Relaxed point defects in B4C (Cm)

Each is one defect in a periodic cell, named by the atoms that it adds and removes. Nearby atoms may have rearranged, and its site needn't be the most stable one. Unless it was free, the lattice is the bulk crystal's, which may come from another functional.

Fe in place of one B atom (B95C24Fe, charge -1, atomic moments summing to 1.9 μB), loosely relaxed in r2SCAN:
120
Lattice="-4.8624 0 8.8413 -8.7532 -5.5942 -0.0008 8.7532 -5.5942 0.0008" pbc="T T T"
B 0.849 -9.747 0.537
B -3.478 -6.968 0.52
B 0.883 -7.031 0.526
B 5.245 -6.96 0.525
B -3.475 -4.228 0.519
B 0.88 -4.162 0.525
B 5.248 -4.236 0.526
B 0.853 -1.447 0.534
B -2 -9.301 1.337
B -1.98 -7.503 1.329
B -6.4 -4.674 1.35
B 2.386 -4.697 1.35
B -1.982 -3.695 1.329
B -1.999 -1.897 1.337
B -0.594 -10.283 1.424
B -4.939 -7.503 1.438
B 3.81 -7.491 1.446
B -6.404 -6.521 1.35
B -0.561 -6.506 1.428
B 2.387 -6.498 1.353
B -0.562 -4.687 1.425
B -4.94 -3.692 1.435
B 3.811 -3.702 1.449
B -0.593 -0.911 1.426
B 0.892 -9.76 2.277
B 0.946 -7.017 2.275
B 5.333 -6.969 2.278
B -3.358 -6.947 2.3
B -3.357 -4.247 2.298
B 0.944 -4.175 2.276
B 5.334 -4.224 2.279
B 0.893 -1.434 2.276
Fe -5.009 -5.602 2.535
B -2.541 -8.403 2.791
B 1.821 -5.595 2.796
B -2.544 -2.791 2.791
B -4.328 -8.399 2.92
B -8.769 -5.598 2.911
B -7.038 -5.597 2.902
B 0.021 -5.597 2.907
B -4.329 -2.796 2.918
C 1.074 -8.385 3.104
C -3.183 -5.595 3.073
C 5.459 -5.597 3.1
C 1.076 -2.808 3.105
B -0.264 -8.393 3.58
B 4.113 -5.598 3.573
B -0.264 -2.803 3.58
C -1.602 -8.395 4.089
C -6.085 -5.599 4.132
C 2.775 -5.596 4.082
C -1.602 -2.799 4.088
B -6.797 -8.39 4.422
C -5.066 -8.387 4.396
C -9.471 -5.597 4.403
B -2.469 -5.598 4.422
C -0.697 -5.598 4.404
B -6.796 -2.808 4.42
C -5.065 -2.807 4.396
B -2.437 -0.004 4.429
B -1.556 -7.026 4.948
B 2.824 -6.962 4.942
B -5.926 -6.931 4.926
B -5.925 -4.268 4.926
B -1.557 -4.169 4.949
B 2.825 -4.233 4.942
B -1.564 -9.754 4.954
B -1.561 -1.441 4.952
B -4.425 -9.293 5.768
B -4.425 -7.49 5.757
B -8.804 -6.5 5.77
B -0.045 -6.498 5.771
B -8.804 -4.698 5.768
B -0.045 -4.701 5.769
B -4.426 -3.709 5.76
B -4.425 -1.904 5.765
B -3.007 -10.284 5.859
B -7.372 -7.488 5.851
B 1.38 -7.486 5.85
B -3.005 -6.508 5.853
B -3.005 -4.686 5.85
B -7.372 -3.706 5.853
B 1.38 -3.709 5.853
B -3.006 -0.912 5.859
B -1.49 -9.77 6.7
B -5.86 -6.974 6.687
B -1.485 -7.019 6.692
B 2.892 -6.97 6.689
B -5.859 -4.222 6.686
B -1.484 -4.175 6.694
B 2.895 -4.225 6.69
B -1.488 -1.425 6.699
B -4.985 -8.393 7.207
B -9.366 -5.597 7.217
B -0.612 -5.597 7.213
B -4.987 -2.801 7.207
B -6.778 -8.403 7.32
B -11.171 -5.598 7.329
B -2.406 -5.598 7.32
B -6.78 -2.791 7.318
C -1.36 -8.393 7.523
C -5.722 -5.598 7.518
C 3.013 -5.597 7.518
C -1.356 -2.802 7.523
B -2.698 -8.403 8.013
B -7.066 -5.597 7.982
B 1.668 -5.598 7.992
B -2.697 -2.793 8.01
C -4.042 -8.393 8.506
C -8.402 -5.597 8.497
C 0.331 -5.597 8.508
C -4.041 -2.8 8.504
B -9.234 -8.389 8.84
C -7.496 -8.407 8.808
C -11.915 -5.595 8.808
B -4.852 -5.598 8.837
C -3.119 -5.596 8.817
B 3.879 -5.597 8.839
B -9.236 -2.809 8.839
C -7.497 -2.784 8.806

Fe in place of one B atom (B95C24Fe, charge +1, atomic moments summing to 3.6 μB), loosely relaxed in r2SCAN:
120
Lattice="-4.8624 0 8.8413 -8.7532 -5.5942 -0.0008 8.7532 -5.5942 0.0008" pbc="T T T"
B 0.012 -5.592 0.001
B -4.371 -2.8 -0.001
B 0.845 -9.73 0.522
B -3.468 -6.963 0.51
B 0.886 -7.024 0.528
B 5.246 -6.955 0.533
B -3.467 -4.224 0.509
B 0.883 -4.159 0.53
B 5.251 -4.232 0.531
B 0.847 -1.457 0.524
B -1.998 -9.292 1.347
B -1.965 -7.497 1.334
B -6.435 -6.512 1.347
B -6.436 -4.677 1.343
B -1.964 -3.689 1.333
B -1.998 -1.896 1.344
B -0.588 -10.275 1.429
B -4.92 -7.488 1.441
B -0.555 -6.499 1.433
B 2.388 -6.496 1.359
B -0.555 -4.685 1.432
B 2.388 -4.693 1.357
B -4.92 -3.698 1.446
B -0.588 -0.909 1.432
B 3.81 -7.486 1.458
B 3.811 -3.7 1.456
B 0.899 -9.745 2.28
B -3.353 -6.968 2.289
B 0.95 -7.014 2.279
B 5.331 -6.963 2.284
B -3.347 -4.218 2.288
B 0.949 -4.172 2.281
B 5.331 -4.223 2.283
B 0.899 -1.438 2.281
Fe -4.95 -5.594 2.606
B -2.535 -8.404 2.808
B 1.825 -5.593 2.803
B -2.533 -2.782 2.807
B -4.327 -8.402 2.935
B -8.785 -5.592 2.915
B -7.041 -5.591 2.855
B 0.027 -5.594 2.913
B -4.325 -2.785 2.937
C 1.075 -8.387 3.108
C -3.17 -5.592 3.084
C 5.449 -5.593 3.108
C 1.075 -2.799 3.107
B -0.26 -8.374 3.605
B 4.107 -5.592 3.594
B -0.26 -2.81 3.606
C -1.601 -8.389 4.099
C -6.059 -5.592 4.129
C 2.768 -5.591 4.093
C -1.601 -2.794 4.1
B -6.798 -8.389 4.424
C -5.067 -8.384 4.403
C -9.473 -5.592 4.408
B -2.443 -5.593 4.445
C -0.697 -5.589 4.406
B -6.799 -2.797 4.425
C -5.068 -2.798 4.403
B -2.441 0 4.437
B -5.917 -6.943 4.934
B -5.914 -4.242 4.934
B -1.565 -9.75 4.959
B -1.556 -7.028 4.959
B 2.818 -6.953 4.952
B -1.556 -4.156 4.962
B 2.823 -4.231 4.951
B -1.562 -1.436 4.961
B -4.425 -9.287 5.775
B -7.374 -7.475 5.85
B -4.423 -7.482 5.767
B -8.804 -6.494 5.773
B -0.045 -6.493 5.773
B -8.804 -4.693 5.769
B -0.045 -4.693 5.773
B -4.422 -3.703 5.769
B -4.426 -1.899 5.772
B -3.006 -10.276 5.866
B 1.377 -7.483 5.856
B -3.005 -6.504 5.862
B -3.006 -4.681 5.862
B -7.373 -3.709 5.854
B 1.378 -3.701 5.857
B -3.006 -0.907 5.87
B -1.486 -9.763 6.704
B -5.859 -6.962 6.693
B -1.481 -7.015 6.702
B 2.889 -6.968 6.698
B -5.857 -4.222 6.693
B -1.482 -4.171 6.705
B 2.893 -4.216 6.697
B -1.485 -1.42 6.706
B -4.991 -8.384 7.213
B -9.361 -5.591 7.22
B -0.609 -5.593 7.221
B -4.99 -2.799 7.213
B -6.781 -8.389 7.321
B -11.158 -5.591 7.334
B -2.404 -5.594 7.332
B -6.78 -2.797 7.323
C -1.353 -8.391 7.531
C -5.715 -5.593 7.521
C 3.018 -5.59 7.523
C -1.354 -2.793 7.531
B -2.705 -8.377 7.979
B -7.06 -5.593 7.977
B 1.67 -5.595 7.986
B -2.705 -2.807 7.979
C -4.039 -8.382 8.503
C -8.397 -5.593 8.503
C 0.336 -5.595 8.516
C -4.041 -2.801 8.502
B -9.231 -8.388 8.838
C -7.5 -8.396 8.811
C -11.898 -5.593 8.821
C -3.118 -5.59 8.824
B 3.883 -5.594 8.839
C -7.502 -2.788 8.812

Fe in place of one B atom (B95C24Fe, charge +3), loosely relaxed in r2SCAN:
120
Lattice="-4.8624 0 8.8413 -8.7532 -5.5942 -0.0008 8.7532 -5.5942 0.0008" pbc="T T T"
B 0.844 -9.715 0.506
B -3.466 -6.967 0.5
B 0.88 -7.029 0.524
B 5.235 -6.961 0.528
B -3.47 -4.232 0.495
B 0.875 -4.169 0.524
B 5.242 -4.235 0.529
B 0.846 -1.484 0.51
B -2.011 -9.288 1.348
B -1.962 -7.498 1.34
B -6.467 -6.494 1.341
B -6.467 -4.707 1.342
B -1.957 -3.693 1.334
B -2.012 -1.91 1.341
B -0.574 -10.279 1.444
B -0.559 -6.503 1.434
B 2.378 -6.499 1.36
B -0.56 -4.695 1.431
B 2.378 -4.701 1.354
B -0.573 -0.917 1.444
B -4.879 -7.506 1.468
B 3.796 -7.495 1.46
B -4.884 -3.689 1.468
B 3.794 -3.702 1.46
B 0.907 -9.734 2.278
B -3.389 -6.992 2.303
B 0.946 -7.017 2.278
B 5.33 -6.957 2.282
B -3.373 -4.212 2.297
B 0.942 -4.178 2.277
B 5.328 -4.24 2.284
B 0.908 -1.461 2.28
Fe -4.953 -5.59 2.422
B -2.536 -8.414 2.825
B -6.98 -5.6 2.801
B 1.821 -5.596 2.803
B -2.532 -2.782 2.821
B -8.769 -5.603 2.935
B 0.024 -5.597 2.911
B -4.327 -8.43 2.96
B -4.328 -2.77 2.96
C 1.077 -8.391 3.106
C -3.21 -5.596 3.08
C 5.445 -5.601 3.107
C 1.078 -2.808 3.103
B -0.257 -8.368 3.612
B 4.103 -5.595 3.604
B -0.256 -2.825 3.611
C -1.601 -8.393 4.1
C -5.958 -5.597 4.077
C 2.762 -5.595 4.091
C -1.599 -2.799 4.1
C -5.074 -8.393 4.406
C -9.466 -5.597 4.41
B -2.444 -5.598 4.441
C -0.705 -5.591 4.397
B -6.801 -2.797 4.417
C -5.069 -2.796 4.407
B 1.952 -2.803 4.416
B -2.44 -0.003 4.433
B -5.906 -6.95 4.907
B -5.895 -4.24 4.906
B -1.563 -9.753 4.957
B -1.563 -7.039 4.958
B 2.815 -6.95 4.952
B -1.556 -4.157 4.957
B 2.817 -4.237 4.951
B -1.56 -1.441 4.957
B -4.43 -9.295 5.773
B -7.373 -7.466 5.839
B -4.424 -7.486 5.76
B 1.37 -7.492 5.847
B -8.805 -6.499 5.767
B -0.052 -6.498 5.766
B -8.803 -4.698 5.764
B -0.049 -4.696 5.77
B -7.373 -3.725 5.84
B -4.421 -3.706 5.764
B -4.429 -1.901 5.768
B -3.004 -10.278 5.861
B -3.013 -6.51 5.854
B -3.012 -4.682 5.855
B 1.373 -3.699 5.851
B -3.007 -0.91 5.865
B -1.484 -9.767 6.701
B -5.863 -6.962 6.685
B -1.487 -7.018 6.699
B 2.88 -6.972 6.697
B -5.861 -4.233 6.683
B -1.487 -4.176 6.701
B 2.887 -4.218 6.696
B -1.485 -1.425 6.701
B -4.997 -8.385 7.209
B -9.359 -5.597 7.215
B -0.619 -5.599 7.218
B -4.998 -2.806 7.208
B -6.783 -8.384 7.315
B -11.153 -5.597 7.325
B -2.415 -5.598 7.329
B -6.785 -2.809 7.315
C -1.354 -8.396 7.524
C -5.717 -5.596 7.509
C 3.007 -5.594 7.527
C -1.357 -2.795 7.527
B -2.712 -8.37 7.954
B -7.064 -5.599 7.962
B 1.655 -5.599 7.98
B -2.714 -2.828 7.953
C -4.042 -8.379 8.495
C -8.4 -5.599 8.505
C 0.321 -5.601 8.515
C -4.045 -2.818 8.49
C -7.508 -8.385 8.807
B -0.49 -8.396 8.828
C -11.915 -5.597 8.798
B -4.859 -5.601 8.834
C -3.126 -5.598 8.819
B 3.878 -5.6 8.831
C -7.508 -2.809 8.806
B -0.488 -2.799 8.829

Fe in place of one B atom (B95C24Fe, charge -3), loosely relaxed in r2SCAN:
120
Lattice="-4.8624 0 8.8413 -8.7532 -5.5942 -0.0008 8.7532 -5.5942 0.0008" pbc="T T T"
B -4.374 -8.382 0.013
B 0.006 -5.598 0.008
B 8.698 -5.604 0.009
B -3.489 -6.965 0.531
B 0.873 -7.045 0.539
B 5.274 -6.941 0.539
B 0.87 -4.156 0.534
B 5.237 -4.229 0.538
B 0.863 -1.427 0.545
B 0.705 -9.721 0.55
B -3.613 -4.323 0.619
B -6.485 -4.609 1.168
B -5.14 -3.58 1.236
B 2.386 -6.471 1.346
B -2.016 -3.716 1.303
B -2.026 -9.305 1.357
B -2.001 -7.492 1.353
B 3.823 -7.447 1.438
B -6.348 -6.478 1.385
B -0.57 -6.5 1.445
B -0.577 -4.68 1.428
B 2.374 -4.679 1.355
B -1.998 -1.901 1.355
B -0.646 -10.309 1.454
B -4.943 -7.452 1.46
B 3.8 -3.687 1.451
B -0.59 -0.924 1.453
B 0.873 -9.761 2.265
B 0.944 -7.007 2.283
B 5.323 -6.979 2.282
B -3.417 -6.932 2.316
B -3.256 -4.306 2.336
B 0.935 -4.165 2.283
B 5.309 -4.216 2.286
B 0.925 -1.42 2.28
Fe -5.025 -5.218 2.375
B -2.563 -8.395 2.801
B 1.815 -5.585 2.803
B -2.577 -2.808 2.795
B -4.344 -8.384 2.923
B -8.721 -5.589 2.93
B -6.97 -5.593 2.899
B 0.014 -5.59 2.918
B -4.403 -2.925 2.892
C 1.069 -8.385 3.104
C -3.223 -5.621 3.108
C 5.47 -5.596 3.104
C 1.077 -2.799 3.114
B 4.118 -5.628 3.547
B -0.276 -8.393 3.565
B -0.278 -2.789 3.554
C -1.607 -8.388 4.095
C -6.006 -5.584 4.098
C 2.783 -5.589 4.08
C -1.607 -2.802 4.09
B -6.791 -8.38 4.431
C -5.063 -8.38 4.403
B -11.174 -5.593 4.425
C -9.447 -5.594 4.414
B -2.501 -5.61 4.448
C -0.708 -5.594 4.418
B -6.807 -2.813 4.43
C -5.086 -2.823 4.392
B 2.823 -6.962 4.939
B -5.896 -6.912 4.917
B -5.923 -4.273 4.932
B -1.549 -1.441 4.95
B -1.557 -9.748 4.964
B -1.562 -7.024 4.969
B -1.562 -4.171 4.957
B 2.835 -4.225 4.951
B -4.41 -9.287 5.777
B -4.41 -7.489 5.772
B -8.798 -6.497 5.781
B -0.058 -6.503 5.792
B -8.807 -4.693 5.788
B -0.048 -4.699 5.783
B -4.429 -3.707 5.762
B -4.424 -1.899 5.751
B -3.001 -0.911 5.842
B -2.999 -10.28 5.853
B -7.353 -7.476 5.858
B 1.381 -7.485 5.853
B -3.003 -6.51 5.879
B -3.009 -4.687 5.863
B -7.369 -3.705 5.87
B 1.39 -3.699 5.864
B -5.842 -9.807 6.701
B -1.497 -9.754 6.721
B -5.841 -6.97 6.696
B -1.509 -7.046 6.726
B 2.901 -6.963 6.679
B -5.861 -4.211 6.697
B -1.491 -4.178 6.705
B -1.493 -1.425 6.698
B -4.916 -8.383 7.229
B -9.38 -5.6 7.22
B -0.623 -5.603 7.227
B -4.976 -2.79 7.202
B -6.752 -8.394 7.333
B -11.196 -5.595 7.312
B -2.414 -5.607 7.333
B -6.761 -2.767 7.326
C -1.37 -8.392 7.546
C -5.734 -5.591 7.534
C 2.989 -5.597 7.513
C -1.36 -2.799 7.532
B -7.08 -5.569 8.008
B 1.653 -5.604 8.009
B -2.693 -2.783 8.035
B -2.497 -8.634 8.527
C -4.009 -8.402 8.546
C -8.423 -5.61 8.496
C 0.32 -5.579 8.52
C -4.041 -2.789 8.513
C -7.495 -8.403 8.82
C -11.97 -5.607 8.777
C -3.129 -5.589 8.826
B -9.128 -2.809 8.772
C -7.449 -2.715 8.801

Fe in place of one B atom (B95C24Fe, charge -2, atomic moments summing to 1 μB), loosely relaxed in r2SCAN:
120
Lattice="-4.8624 0 8.8413 -8.7532 -5.5942 -0.0008 8.7532 -5.5942 0.0008" pbc="T T T"
B 0.717 -9.719 0.541
B -3.483 -6.959 0.521
B 0.876 -7.049 0.526
B 5.277 -6.944 0.519
B -3.513 -4.241 0.534
B 0.876 -4.163 0.524
B 5.237 -4.227 0.526
B 0.862 -1.437 0.531
B -6.462 -4.588 1.143
B -2.02 -9.303 1.348
B -1.995 -7.494 1.339
B 2.387 -6.481 1.334
B 2.38 -4.687 1.346
B -1.987 -3.708 1.329
B -5.052 -3.608 1.277
B -1.987 -1.909 1.342
B -0.637 -10.311 1.438
B -4.942 -7.471 1.438
B 3.832 -7.452 1.416
B -6.368 -6.486 1.363
B -0.564 -6.505 1.435
B -0.564 -4.689 1.426
B 3.801 -3.688 1.446
B -0.587 -0.926 1.434
B 0.886 -9.769 2.255
B 0.949 -7.015 2.274
B 5.327 -6.972 2.274
B -3.403 -6.934 2.303
B -3.3 -4.27 2.317
B 0.942 -4.174 2.276
B 5.314 -4.217 2.276
B 0.918 -1.431 2.269
Fe -5.047 -5.306 2.401
B -2.561 -8.395 2.792
B 1.822 -5.594 2.793
B -2.553 -2.801 2.79
B -4.342 -8.386 2.915
B -8.733 -5.596 2.915
B -6.995 -5.611 2.903
B 0.021 -5.598 2.91
B -4.353 -2.822 2.892
C 1.072 -8.393 3.093
C -3.231 -5.608 3.084
C 5.46 -5.596 3.097
C 1.082 -2.806 3.103
B -0.272 -8.395 3.561
B 4.116 -5.602 3.571
B -0.265 -2.797 3.562
C -1.606 -8.392 4.084
C -6.03 -5.604 4.104
C 2.777 -5.595 4.079
C -1.6 -2.804 4.083
B -6.792 -8.389 4.422
C -5.064 -8.384 4.395
B -11.176 -5.596 4.418
C -9.451 -5.596 4.402
B -2.498 -5.606 4.428
C -0.706 -5.602 4.406
B -6.802 -2.817 4.415
C -5.074 -2.813 4.382
B 2.819 -6.966 4.934
B -5.901 -6.929 4.916
B -5.918 -4.278 4.92
B -1.561 -4.176 4.945
B 2.831 -4.23 4.946
B -1.55 -1.443 4.942
B -1.559 -9.749 4.955
B -1.566 -7.028 4.955
B -4.423 -1.907 5.75
B -3 -10.283 5.846
B -4.411 -9.291 5.769
B -7.358 -7.484 5.849
B -4.411 -7.494 5.761
B 1.378 -7.494 5.845
B -8.799 -6.501 5.77
B -0.06 -6.511 5.781
B -8.807 -4.697 5.774
B -3.006 -4.69 5.85
B -0.047 -4.707 5.769
B -4.424 -3.711 5.751
B -3 -0.914 5.836
B -3.006 -6.512 5.862
B -7.368 -3.715 5.85
B 1.386 -3.706 5.856
B -1.495 -9.76 6.712
B -5.844 -6.977 6.685
B -1.515 -7.046 6.713
B 2.895 -6.975 6.678
B -5.854 -4.224 6.681
B -1.488 -4.181 6.693
B 2.909 -4.218 6.692
B -1.489 -1.428 6.69
B -4.931 -8.387 7.215
B -9.373 -5.6 7.212
B -0.622 -5.606 7.213
B -4.977 -2.802 7.196
B -6.757 -8.399 7.323
B -11.19 -5.603 7.305
B -2.413 -5.61 7.321
B -6.765 -2.793 7.312
C -1.383 -8.396 7.541
C -5.72 -5.598 7.519
C 2.999 -5.605 7.503
C -1.356 -2.803 7.519
B -7.068 -5.594 7.974
B 1.658 -5.583 7.979
B -2.694 -2.793 8.012
B -2.542 -8.648 8.469
C -4.031 -8.403 8.527
C -8.404 -5.596 8.487
C 0.33 -5.581 8.506
C -4.039 -2.798 8.502
B -9.233 -8.379 8.838
C -7.493 -8.406 8.812
C -11.948 -5.618 8.776
B -4.853 -5.603 8.84
C -3.125 -5.596 8.815
B 3.848 -5.606 8.837
B -9.16 -2.777 8.771
C -7.469 -2.769 8.799

Fe in place of one B atom (B95C24Fe, atomic moments summing to 2.8 μB), loosely relaxed in r2SCAN:
120
Lattice="-4.8624 0 8.8413 -8.7532 -5.5942 -0.0008 8.7532 -5.5942 0.0008" pbc="T T T"
B 0.839 -9.739 0.524
B -3.469 -6.972 0.51
B 0.882 -7.03 0.525
B 5.245 -6.958 0.527
B -3.467 -4.225 0.511
B 0.879 -4.164 0.525
B 5.25 -4.238 0.526
B 0.842 -1.456 0.524
B -2.001 -9.3 1.341
B -1.973 -7.503 1.336
B -6.437 -6.526 1.348
B -6.437 -4.671 1.346
B -1.972 -3.692 1.336
B -2.001 -1.896 1.339
B -0.591 -10.28 1.428
B -4.927 -7.501 1.433
B 3.808 -7.491 1.446
B -0.56 -6.505 1.43
B 2.385 -6.499 1.354
B -0.56 -4.688 1.427
B 2.385 -4.699 1.351
B -4.926 -3.695 1.434
B 3.809 -3.705 1.447
B -0.591 -0.913 1.43
B 0.893 -9.756 2.281
B -3.354 -6.965 2.296
B 0.946 -7.018 2.276
B 5.329 -6.97 2.279
B -3.349 -4.231 2.295
B 0.945 -4.176 2.276
B 5.331 -4.226 2.278
B 0.894 -1.438 2.281
Fe -4.959 -5.598 2.506
B -2.538 -8.409 2.797
B 1.821 -5.596 2.797
B -2.537 -2.785 2.796
B -4.33 -8.395 2.926
B -8.773 -5.598 2.914
B -7.029 -5.596 2.871
B 0.023 -5.597 2.908
B -4.33 -2.801 2.926
C 1.072 -8.388 3.105
C -3.193 -5.595 3.087
C 5.451 -5.598 3.104
C 1.073 -2.806 3.104
B -0.264 -8.383 3.596
B 4.107 -5.597 3.583
B -0.263 -2.811 3.597
C -1.604 -8.396 4.095
C -6.031 -5.598 4.105
C 2.769 -5.596 4.086
C -1.603 -2.797 4.094
B -6.798 -8.389 4.42
C -5.068 -8.385 4.397
C -9.472 -5.596 4.405
B -2.457 -5.598 4.433
C -0.701 -5.596 4.403
B -6.798 -2.807 4.42
C -5.069 -2.807 4.397
B -2.442 -0.004 4.432
B 2.82 -6.961 4.945
B -5.921 -6.933 4.923
B -5.918 -4.263 4.923
B 2.822 -4.233 4.943
B -1.565 -9.755 4.957
B -1.559 -7.031 4.953
B -1.558 -4.165 4.954
B -1.562 -1.44 4.955
B -4.426 -9.292 5.768
B -7.372 -7.482 5.847
B -4.426 -7.488 5.758
B 1.377 -7.488 5.85
B -8.804 -6.5 5.77
B -0.047 -6.499 5.77
B -8.804 -4.698 5.768
B -0.047 -4.699 5.769
B -7.372 -3.712 5.85
B -4.427 -3.709 5.761
B -4.427 -1.906 5.766
B -3.007 -10.282 5.863
B -3.007 -6.508 5.856
B -3.007 -4.685 5.854
B 1.378 -3.706 5.852
B -3.007 -0.912 5.865
B -1.488 -9.77 6.702
B -5.861 -6.97 6.686
B -1.485 -7.019 6.696
B 2.889 -6.972 6.691
B -5.86 -4.225 6.685
B -1.484 -4.176 6.697
B 2.892 -4.223 6.69
B -1.487 -1.426 6.701
B -4.99 -8.391 7.206
B -9.362 -5.597 7.218
B -0.612 -5.597 7.215
B -4.991 -2.803 7.206
B -6.78 -8.398 7.317
B -11.163 -5.598 7.332
B -2.408 -5.598 7.324
B -6.781 -2.797 7.318
C -1.357 -8.395 7.525
C -5.72 -5.598 7.517
C 3.014 -5.596 7.518
C -1.357 -2.8 7.526
B -2.705 -8.387 7.987
B -7.064 -5.598 7.977
B 1.667 -5.6 7.984
B -2.705 -2.807 7.987
C -4.043 -8.389 8.5
C -8.399 -5.597 8.5
C 0.333 -5.599 8.508
C -4.043 -2.804 8.499
C -7.5 -8.402 8.806
C -11.909 -5.596 8.818
B -4.854 -5.598 8.837
C -3.121 -5.596 8.819
B 3.875 -5.598 8.839
B -9.234 -2.805 8.838
C -7.5 -2.791 8.806
B -0.48 -2.799 8.838

Fe in place of one B atom (B95C24Fe, charge +2, atomic moments summing to 3 μB), loosely relaxed in r2SCAN:
120
Lattice="-4.8624 0 8.8413 -8.7532 -5.5942 -0.0008 8.7532 -5.5942 0.0008" pbc="T T T"
B 0.012 -5.594 0
B 0.841 -9.726 0.517
B -3.475 -6.961 0.507
B 0.886 -7.025 0.527
B 5.243 -6.957 0.533
B -3.475 -4.228 0.505
B 0.883 -4.16 0.528
B 5.248 -4.231 0.531
B 0.842 -1.46 0.519
B -1.961 -7.494 1.34
B -6.442 -6.515 1.342
B -6.442 -4.675 1.34
B -1.957 -3.689 1.337
B -2.001 -1.897 1.349
B -0.586 -10.271 1.435
B -2.001 -9.29 1.353
B -4.923 -7.489 1.437
B -0.554 -6.498 1.434
B 2.386 -6.498 1.362
B -0.553 -4.686 1.432
B 2.387 -4.694 1.357
B -4.924 -3.7 1.443
B -0.586 -0.912 1.436
B 3.808 -7.489 1.46
B 3.808 -3.7 1.457
B 0.899 -9.737 2.279
B -3.365 -6.976 2.301
B 0.949 -7.013 2.28
B 5.331 -6.96 2.283
B -3.352 -4.216 2.3
B 0.949 -4.173 2.28
B 5.33 -4.227 2.283
B 0.899 -1.447 2.278
Fe -4.949 -5.595 2.568
B -2.537 -8.41 2.816
B -7.031 -5.592 2.829
B 1.825 -5.592 2.803
B -2.533 -2.776 2.815
B -4.328 -8.41 2.944
B -8.782 -5.594 2.923
B 0.03 -5.592 2.913
B -4.328 -2.78 2.945
C 1.076 -8.387 3.107
C -3.121 -5.59 3.063
C 5.446 -5.595 3.111
C 1.075 -2.8 3.105
B -0.26 -8.37 3.606
B 4.104 -5.591 3.601
B -0.26 -2.812 3.607
C -1.602 -8.389 4.1
C -6.083 -5.592 4.131
C 2.765 -5.59 4.095
C -1.601 -2.793 4.102
B -6.802 -8.393 4.42
C -5.073 -8.386 4.403
C -9.473 -5.591 4.411
B -2.422 -5.594 4.446
C -0.69 -5.586 4.406
B 6.311 -5.593 4.438
B -6.801 -2.793 4.421
C -5.071 -2.796 4.404
B -5.91 -6.951 4.934
B -5.9 -4.231 4.934
B -1.565 -9.749 4.96
B -1.552 -7.035 4.964
B 2.817 -6.949 4.954
B -1.548 -4.151 4.965
B 2.819 -4.232 4.952
B -1.562 -1.435 4.961
B -4.426 -9.286 5.773
B -7.377 -7.467 5.848
B -4.421 -7.479 5.767
B -8.807 -6.493 5.773
B -0.046 -6.495 5.775
B -8.806 -4.693 5.77
B -0.043 -4.691 5.778
B -4.418 -3.704 5.771
B -4.426 -1.9 5.771
B -3.005 -10.274 5.866
B 1.377 -7.485 5.852
B -3.003 -6.504 5.856
B -3.003 -4.68 5.857
B -7.375 -3.717 5.85
B 1.379 -3.698 5.856
B -3.006 -0.907 5.871
B -1.486 -9.762 6.707
B -5.855 -6.96 6.697
B -1.48 -7.015 6.705
B 2.888 -6.968 6.699
B -5.854 -4.223 6.697
B -1.481 -4.171 6.707
B 2.892 -4.214 6.698
B -1.486 -1.42 6.707
B -4.989 -8.383 7.214
B -9.361 -5.591 7.22
B -0.61 -5.594 7.224
B -4.99 -2.798 7.215
B -6.778 -8.384 7.323
B -11.157 -5.591 7.336
B -2.408 -5.594 7.331
B -6.777 -2.801 7.325
C -1.351 -8.391 7.531
C -5.713 -5.592 7.519
C 3.015 -5.588 7.524
C -1.354 -2.793 7.531
B -2.705 -8.376 7.975
B -7.06 -5.593 7.975
B 1.667 -5.596 7.986
B -2.707 -2.81 7.976
C -4.039 -8.381 8.501
C -8.397 -5.594 8.504
C 0.335 -5.598 8.519
C -4.041 -2.803 8.501
B -9.231 -8.389 8.835
C -7.505 -8.387 8.813
C -11.904 -5.591 8.82
C -3.119 -5.593 8.822
B 3.878 -5.593 8.84
B -9.233 -2.8 8.836
C -7.504 -2.799 8.814
